Relaxed point defects in Li2AgSiGaS5 (P21)

Each is one defect in a periodic cell, named by the atoms that it adds and removes. Nearby atoms may have rearranged, and its site needn't be the most stable one. Unless it was free, the lattice is the bulk crystal's, which may come from another functional.

P in place of one S atom (Ag8Ga8Li16PS39Si8, charge +1), relaxed in r2SCAN:
80
Lattice="-3.2375 6.3656 -9.9059 -3.2375 -6.3656 -9.9059 -12.8909 0 -0.0154" pbc="T T T"
S -10.854 -0.977 -17.979
Li -15.202 -0.019 -18.026
Li -8.676 -0.002 -18.033
S -17.381 -1.029 -17.938
Ag -11.866 0.032 -15.954
S -14.259 -0.848 -15.874
Ag -5.43 0.08 -15.893
S -7.826 -0.808 -15.82
Ag -17.205 -3.157 -13.868
Ag -10.82 -3.192 -13.904
Ga -14.965 -0.055 -13.879
Ga -8.499 0.089 -13.858
S -8.406 2.369 -13.864
Ag -10.74 3.291 -13.947
S -17.184 -0.615 -13.709
S -10.747 -0.604 -13.745
P -14.501 2.242 -13.732
Ag -16.901 3.215 -13.681
S -12.616 2.205 -12.593
S -13.83 -0.945 -12.088
S -7.316 -0.721 -12.062
Si -11.977 0.105 -12.125
Si -5.277 0.073 -11.867
S -5.14 -4.222 -11.761
Li -7.305 -3.218 -11.773
S -5.249 2.157 -11.794
S -11.586 -4.166 -11.72
Li -13.841 -3.437 -11.701
Li -7.394 3.196 -11.743
Li -14.425 3.552 -11.44
S -10.994 -0.041 -10.322
S -4.451 -0.799 -10.171
S -10.886 5.491 -10.16
S -4.367 5.511 -10.179
Li -15.045 -0.103 -9.979
Li -8.528 0.059 -10.05
Li -15.056 -6.317 -9.939
Li -4.25 -3.186 -9.812
Li -10.686 -3.036 -9.778
Li -10.809 3.01 -9.822
Li -4.383 3.098 -9.778
S -8.418 -3.899 -9.721
S -8.459 2.441 -9.692
S -14.886 -3.969 -9.555
S -14.996 2.305 -9.559
S -7.683 -0.965 -8.062
Li -5.487 -0.026 -8.08
Si -7.568 -3.047 -8.018
S -14.104 -1.009 -7.989
Li -11.993 0.023 -8.013
Si -7.636 3.311 -7.987
Si -14.048 -3.087 -7.865
Si -14.144 3.259 -7.912
S -5.532 -3.851 -7.783
S -12.111 2.464 -7.764
S -12.001 -3.861 -7.706
S -5.633 2.464 -7.745
S -8.574 -3.803 -6.249
S -8.686 2.591 -6.209
S -2.263 2.583 -6.094
S -2.141 -3.747 -6.001
Ga -10.887 3.261 -5.997
Ga -10.742 -3.114 -5.908
Ga -4.396 -3.089 -5.914
S -10.916 -0.832 -5.932
S -4.544 -0.816 -5.898
Ag -8.498 0.056 -5.929
Ag -2.132 0.052 -5.904
Ga -4.466 3.282 -5.937
Ga -11.639 0.111 -4.006
S -11.547 2.371 -4.023
S -5.133 2.385 -3.965
Ga -5.181 0.109 -3.931
S -13.829 -0.62 -3.774
S -7.403 -0.572 -3.717
S -4.011 -0.697 -2.127
S -10.5 -0.576 -2.127
Si -8.425 0.111 -1.912
Si -1.966 0.066 -1.945
Li -5.38 0.019 -0.085

P in place of one S atom (Ag8Ga8Li16PS39Si8, charge +3), loosely relaxed in r2SCAN:
80
Lattice="-3.2375 6.3656 -9.9059 -3.2375 -6.3656 -9.9059 -12.8909 0 -0.0154" pbc="T T T"
Li -15.097 -0.078 -18.062
S -17.307 -1.041 -17.898
S -10.939 -1.007 -17.901
Li -8.798 -0.097 -17.848
Ag -11.924 0.018 -15.885
S -14.292 -0.851 -15.824
S -7.682 -0.823 -15.815
Ag -5.176 -0.307 -15.606
Ag -17.099 3.395 -14.325
Ag -17.233 -3.438 -14.051
Ag -10.782 -3.212 -13.894
Ga -8.58 -0.076 -13.899
Ga -14.806 0.114 -13.862
S -14.835 2.377 -13.874
Ag -11.042 3.283 -13.935
S -10.748 -0.639 -13.72
S -8.166 2.286 -13.701
S -16.933 -0.841 -13.389
P -6.014 2.348 -13.018
Si -5.613 0.247 -12.543
S -7.36 -0.873 -12.133
S -13.659 -0.664 -12.038
Si -11.621 0.089 -11.858
S -11.525 -4.257 -11.758
S -5.219 -4.131 -11.8
Li -13.657 -3.182 -11.792
S -11.499 2.19 -11.788
Li -7.428 -3.35 -11.724
Li -13.729 3.145 -11.744
Li -9.173 3.816 -11.504
S -5.568 1.736 -11.013
S -10.817 -0.788 -10.164
S -10.716 5.432 -10.225
Li -8.553 0.018 -9.969
S -4.358 5.818 -10.024
Li -8.52 -6.319 -9.934
Li -14.676 0.069 -9.947
S -14.786 -3.941 -9.809
Li -10.711 -3.197 -9.795
Li -4.234 -4.269 -9.654
S -14.904 2.43 -9.727
Li -4.207 3.437 -9.665
S -8.441 -3.961 -9.633
S -8.571 2.406 -9.612
Li -10.909 3.002 -9.599
Si -14.05 -3.138 -8.049
S -14.117 -1.055 -7.984
S -7.586 -1.023 -8.046
Li -11.903 -0.115 -8.05
Si -14.093 3.244 -7.972
Si -7.628 -3.101 -7.937
Si -7.707 3.284 -7.938
S -12.031 -3.924 -7.779
S -5.641 2.527 -7.763
S -12.123 2.362 -7.664
S -5.651 -3.982 -7.609
Li -5.665 0.133 -7.504
S -2.247 -4.016 -6.335
S -8.707 -3.829 -6.176
S -2.306 2.49 -6.233
S -8.693 2.539 -6.142
Ga -10.897 -3.095 -5.966
Ga -4.346 -3.123 -5.966
Ag -8.529 -0.003 -5.956
S -10.953 -0.826 -5.884
Ga -10.888 3.237 -5.917
Ga -4.46 3.258 -5.94
S -4.366 -0.878 -5.82
Ag -1.926 -0.027 -5.811
S -5.11 2.341 -3.984
Ga -11.554 0.104 -3.9
Ga -5.101 0.077 -3.892
S -11.517 2.374 -3.926
S -7.31 -0.643 -3.766
S -13.756 -0.594 -3.626
S -10.368 -0.756 -2.138
S -3.979 -0.739 -2.076
Si -8.349 0.04 -1.961
Si -1.992 0.155 -1.891
Li -11.614 -0.016 -0.096

P in place of one S atom (Ag8Ga8Li16PS39Si8, charge +2, atomic moments summing to 0.6 μB), relaxed in r2SCAN:
80
Lattice="-3.2375 6.3656 -9.9059 -3.2375 -6.3656 -9.9059 -12.8909 0 -0.0154" pbc="T T T"
Li -15.07 -0.047 -18.066
S -17.267 -0.991 -18.003
Li -8.728 -0.01 -18.002
S -10.896 -1.003 -17.939
Ag -11.878 -0.008 -15.896
Ag -5.343 -0.021 -15.93
S -14.27 -0.823 -15.826
S -7.772 -0.815 -15.836
Ag -17.224 -3.233 -13.938
Ag -10.817 -3.171 -13.899
Ga -14.918 0.089 -13.862
S -14.833 2.376 -13.865
Ag -17.201 3.283 -13.883
Ag -11.167 3.342 -13.904
Ga -8.485 -0.156 -13.814
S -17.151 -0.647 -13.732
S -10.711 -0.592 -13.701
S -7.878 2.175 -13.621
P -6.017 2.193 -12.542
S -13.705 -0.66 -12.052
Si -5.483 0.004 -12.054
S -7.386 -0.98 -12.018
Si -11.662 0.103 -11.863
S -11.576 -4.227 -11.756
S -11.496 2.204 -11.782
S -5.156 -4.168 -11.745
Li -7.395 -3.446 -11.739
Li -13.75 -3.196 -11.72
Li -13.734 3.166 -11.726
Li -8.948 3.828 -11.561
S -4.5 -0.325 -10.263
S -10.871 -0.772 -10.157
S -10.714 5.454 -10.247
S -4.411 5.555 -10.133
Li -14.979 0.042 -10.031
Li -8.527 -6.289 -9.945
Li -8.583 -0.055 -9.93
Li -10.686 -3.174 -9.812
Li -4.301 -2.977 -9.808
Li -4.317 3.171 -9.796
S -14.943 -3.9 -9.7
S -14.892 2.434 -9.721
S -8.411 2.376 -9.697
S -8.41 -3.94 -9.597
Li -10.797 3.024 -9.641
Li -11.956 -0.053 -8.07
Si -14.069 -3.059 -8.015
S -14.151 -0.981 -8.035
S -7.625 -0.995 -7.959
Li -5.495 0.021 -8.022
Si -14.081 3.296 -8.004
Si -7.644 3.285 -7.978
Si -7.618 -3.068 -7.887
S -12.051 -3.878 -7.803
S -5.619 2.481 -7.785
S -12.095 2.423 -7.712
S -5.591 -3.892 -7.618
S -8.725 -3.837 -6.158
S -2.146 -3.829 -6.174
S -8.693 2.578 -6.192
S -2.244 2.593 -6.205
Ga -10.932 -3.09 -5.96
Ga -4.434 3.274 -5.993
Ga -4.287 -3.07 -5.922
S -10.993 -0.82 -5.903
S -4.462 -0.828 -5.884
Ag -8.597 0.059 -5.922
Ag -2.037 0.07 -5.889
Ga -10.895 3.271 -5.937
Ga -5.154 0.141 -3.96
S -11.527 2.388 -3.95
S -5.131 2.395 -4.029
Ga -11.605 0.113 -3.927
S -7.356 -0.608 -3.777
S -13.823 -0.566 -3.716
S -10.418 -0.718 -2.137
S -4.039 -0.637 -2.129
Si -8.386 0.063 -1.967
Si -1.979 0.113 -1.903
Li -11.796 0.026 -0.1

P in place of one S atom (Ag8Ga8Li16PS39Si8, atomic moments summing to 0.5 μB), loosely relaxed in r2SCAN:
80
Lattice="-3.2375 6.3656 -9.9059 -3.2375 -6.3656 -9.9059 -12.8909 0 -0.0154" pbc="T T T"
Li -15.126 -0.152 -18.09
Li -8.745 0.002 -17.984
S -17.356 -0.975 -17.945
S -10.922 -0.977 -17.913
S -14.236 -0.796 -15.836
S -7.779 -0.799 -15.82
Ag -11.816 0.079 -15.825
Ag -5.346 0.064 -15.832
Ag -17.234 -3.127 -13.926
Ag -10.795 -3.147 -13.904
Ga -14.91 0.111 -13.863
Ga -8.467 0.103 -13.856
S -14.793 2.381 -13.903
S -8.372 2.38 -13.886
Ag -17.206 3.238 -13.907
Ag -10.788 3.233 -13.878
S -17.116 -0.586 -13.65
S -10.67 -0.608 -13.646
S -13.737 -0.7 -12.053
S -7.295 -0.685 -12.041
Si -11.71 0.096 -11.854
S -11.716 -4.185 -11.823
S -5.242 -4.161 -11.819
Si -5.268 0.129 -11.849
S -11.687 2.178 -11.801
S -5.241 2.211 -11.809
Li -13.895 -3.197 -11.714
Li -7.405 -3.181 -11.747
Li -13.854 3.184 -11.742
Li -7.412 3.187 -11.733
S -10.833 5.561 -10.222
S -4.45 5.618 -10.15
S -10.886 -0.775 -10.144
S -4.446 -0.732 -10.145
Li -10.648 -3.19 -9.985
Li -15.048 0.018 -10.005
Li -8.599 0.013 -9.982
Li -4.39 -3.143 -9.843
Li -10.757 3.154 -9.846
Li -4.323 3.199 -9.844
S -8.436 -3.958 -9.666
S -15.036 -3.914 -9.685
S -14.93 2.435 -9.685
S -8.47 2.429 -9.668
Li -11.955 0.005 -8.067
Li -5.513 0.008 -8.075
Si -14.172 -3.062 -7.984
S -14.134 -0.971 -8.042
S -7.682 -0.985 -8.026
Si -14.109 3.305 -7.982
Si -7.656 3.307 -7.965
Si -7.651 -3.067 -7.949
P -12.104 -3.942 -7.796
S -5.626 -3.87 -7.767
S -12.076 2.509 -7.784
S -5.627 2.504 -7.777
S -8.679 -3.752 -6.159
S -8.701 2.594 -6.182
S -2.253 2.589 -6.178
S -2.268 -3.767 -6.147
Ga -10.919 -3.069 -5.992
Ga -10.904 3.292 -5.962
Ga -4.455 3.29 -5.962
Ga -4.47 -3.081 -5.949
S -10.988 -0.781 -5.919
S -4.551 -0.802 -5.919
Ag -2.123 0.041 -5.923
Ag -8.578 0.059 -5.944
Ga -11.669 0.113 -3.959
Ga -5.228 0.104 -3.957
S -11.579 2.39 -3.995
S -5.133 2.383 -3.995
S -7.436 -0.591 -3.77
S -13.874 -0.585 -3.748
S -10.504 -0.691 -2.139
S -4.056 -0.688 -2.144
Si -8.471 0.095 -1.976
Si -2.03 0.123 -1.949
Li -11.826 0.04 -0.084
Li -5.338 0 -0.08

P in place of one S atom (Ag20Ga20Li40PS99Si20, charge -1), relaxed in r2SCAN:
200
Lattice="3.208 -12.7312 -9.8982 3.2375 -12.7312 9.9059 -12.8909 -12.7312 -0.0154" pbc="T T T"
Li -5.529 -19.118 -8.074
Li 0.947 -12.742 -8.062
S -7.697 -26.451 -7.999
Si -7.658 -22.181 -7.979
S -1.221 -20.082 -8.025
Si -1.214 -15.803 -7.965
S -5.638 -22.95 -7.788
S 0.815 -16.609 -7.772
S -8.698 -29.267 -6.186
S -8.705 -22.885 -6.183
S -2.262 -22.866 -6.231
S -2.257 -16.532 -6.188
Ga -4.463 -15.832 -5.961
Ga 1.997 -15.818 -5.958
Ga 2.004 -9.458 -5.963
S -4.57 -26.289 -5.899
Ag -8.529 -25.423 -5.853
Ga -4.534 -22.201 -5.858
S -4.549 -19.882 -5.939
S 1.889 -19.915 -5.905
Ag -8.562 -19.079 -5.904
Ag -2.126 -19.093 -5.909
S 1.908 -13.543 -5.904
Ag -2.13 -12.709 -5.899
S -5.127 -29.472 -3.996
Ag -7.553 -28.618 -4.006
S 1.299 -23.09 -4.004
Ag -7.407 -22.347 -4.046
Ag -1.181 -22.286 -4.03
Ga -5.237 -19.022 -3.974
S -5.134 -16.727 -3.994
S 1.315 -16.732 -3.996
Ag -7.557 -15.893 -4.013
Ag -1.112 -15.89 -4.02
S 1.304 -10.366 -4.001
Ag -1.113 -9.518 -4.012
Ga -5.199 -25.241 -3.937
Ga 1.203 -19.01 -3.94
Ga -5.225 -12.644 -3.946
Ga 1.226 -12.646 -3.934
Ga 1.222 -6.272 -3.94
P -5.08 -22.989 -3.834
S -7.427 -32.45 -3.733
S -7.407 -26.112 -3.698
S -0.984 -26.087 -3.728
S -7.446 -19.715 -3.728
S -0.991 -19.72 -3.722
S -7.428 -13.345 -3.728
S -0.985 -13.348 -3.727
S -0.987 -6.975 -3.73
S -4.019 -26.2 -2.135
S -10.501 -19.782 -2.14
S -4.046 -19.75 -2.126
S 2.391 -19.8 -2.127
S -4.05 -13.428 -2.129
S 2.379 -13.446 -2.121
Si -8.472 -25.363 -1.959
Si -8.461 -18.982 -1.956
S -8.446 -29.648 -1.904
S -1.993 -29.646 -1.905
Si -2.017 -25.387 -1.915
S -8.502 -23.284 -1.936
S -1.909 -23.305 -1.857
S 4.441 -23.269 -1.899
Si -2.023 -18.971 -1.941
Si 4.42 -18.997 -1.932
S -8.445 -16.895 -1.9
S -1.978 -16.886 -1.9
Si -8.464 -12.619 -1.939
Si -2.021 -12.623 -1.942
S -1.994 -10.539 -1.906
Si -2.019 -6.251 -1.943
Li -4.166 -28.661 -1.84
Li 2.26 -22.297 -1.843
Li -4.049 -22.237 -1.751
Li -10.618 -15.924 -1.846
Li -4.166 -15.932 -1.842
Li 2.273 -15.931 -1.838
Li -4.163 -9.554 -1.847
Li 2.247 -9.552 -1.842
S -7.65 -32.594 -0.243
S -1.202 -32.589 -0.236
S -1.17 -26.257 -0.215
S -7.649 -26.208 -0.234
S 5.244 -26.216 -0.233
S -7.652 -19.854 -0.244
S -1.204 -19.842 -0.23
S -7.657 -13.482 -0.228
S -1.204 -13.482 -0.23
S -1.194 -7.117 -0.24
Li -5.365 -31.827 -0.081
Li -5.34 -25.473 -0.125
Li 1.088 -25.456 -0.064
Li -5.368 -19.086 -0.074
Li 1.081 -19.09 -0.072
Li -11.804 -12.723 -0.072
Li -5.366 -12.719 -0.061
Li 1.084 -12.722 -0.075
Li -5.364 -6.358 -0.072
Li 1.088 -6.348 -0.07
Li -7.527 -28.622 0.048
Li -7.521 -22.288 -0.007
Li -1.085 -28.66 0.069
Li -1.067 -22.262 0.093
Li 5.355 -22.279 0.072
Li -7.536 -15.902 0.07
Li -1.083 -15.899 0.071
Li -7.527 -9.548 0.077
Li -1.086 -9.535 0.058
Li -1.088 -3.171 0.069
S -5.264 -35.77 0.219
S -5.249 -29.408 0.224
S 1.208 -29.399 0.231
S -5.23 -23.042 0.231
S 1.206 -23.035 0.237
S -11.698 -16.662 0.217
S -5.247 -16.663 0.227
S 1.199 -16.67 0.232
S -5.231 -10.298 0.198
S 1.191 -10.302 0.232
Li -8.72 -25.469 1.814
Li -2.276 -25.488 1.819
Li -8.726 -19.108 1.814
Li -2.281 -19.103 1.83
Li 4.173 -19.108 1.837
Li -2.287 -12.732 1.832
Li -2.267 -6.374 1.83
S -4.47 -32.822 1.881
Si -4.427 -28.536 1.926
S -4.461 -26.454 1.883
S 2.008 -26.451 1.903
Si -4.425 -22.178 1.936
Si 2.027 -22.17 1.94
S -10.901 -20.088 1.88
S -4.451 -20.093 1.893
S 1.994 -20.085 1.895
Si -10.871 -15.801 1.926
Si -4.431 -15.798 1.936
Si 2.022 -15.803 1.935
S -4.456 -13.719 1.909
S 1.995 -13.721 1.894
Li -8.725 -12.716 1.863
Si -4.42 -9.44 1.92
Si 2.022 -9.44 1.933
S -2.402 -29.344 2.125
S -8.836 -22.974 2.099
S -2.394 -22.985 2.129
S 4.048 -22.976 2.131
S -8.85 -16.617 2.122
S -2.397 -16.607 2.122
S 4.05 -16.608 2.127
S -2.375 -10.238 2.099
S -5.465 -29.26 3.715
S -5.468 -22.894 3.723
S 0.978 -22.895 3.722
S -5.467 -16.536 3.713
S 0.981 -16.524 3.721
S 0.984 -10.164 3.719
Ga -7.661 -28.551 3.925
Ga -7.672 -22.194 3.923
Ga -1.223 -22.19 3.937
Ga -7.67 -15.803 3.936
Ga -1.224 -15.814 3.933
Ga -1.228 -9.465 3.928
S -7.766 -32.637 3.983
S -7.762 -26.272 3.981
S -1.321 -26.28 3.991
Ag -5.327 -25.44 3.996
S -7.765 -19.917 3.974
S -1.313 -19.91 3.99
Ag -5.337 -19.072 3.997
Ag 1.113 -19.064 3.998
S -1.315 -13.539 3.988
Ag -5.377 -12.654 4.002
Ag 1.112 -12.705 4.001
Ag 1.107 -6.344 4.006
S -8.338 -29.455 5.893
S -8.34 -23.098 5.896
S -1.889 -23.095 5.908
Ag -4.32 -22.257 5.898
Ga -8.431 -19.008 5.944
S -1.889 -16.726 5.903
Ag -4.323 -15.884 5.885
Ag 2.125 -15.886 5.898
Ag 2.124 -9.526 5.893
Ga -8.432 -25.374 5.953
Ga -1.985 -19.002 5.957
Ga -2.011 -12.635 5.956
S -4.184 -19.716 6.169
S 2.255 -13.345 6.178
S -7.257 -26.157 7.768
S -7.257 -19.804 7.759
S -0.811 -19.788 7.774
S -0.814 -13.423 7.767
S -5.206 -23.268 8.003
Si -5.228 -18.996 7.957
S 1.24 -16.899 8.006
Si 1.211 -12.62 7.962
Li -7.385 -22.298 8.066
Li -0.936 -15.917 8.064
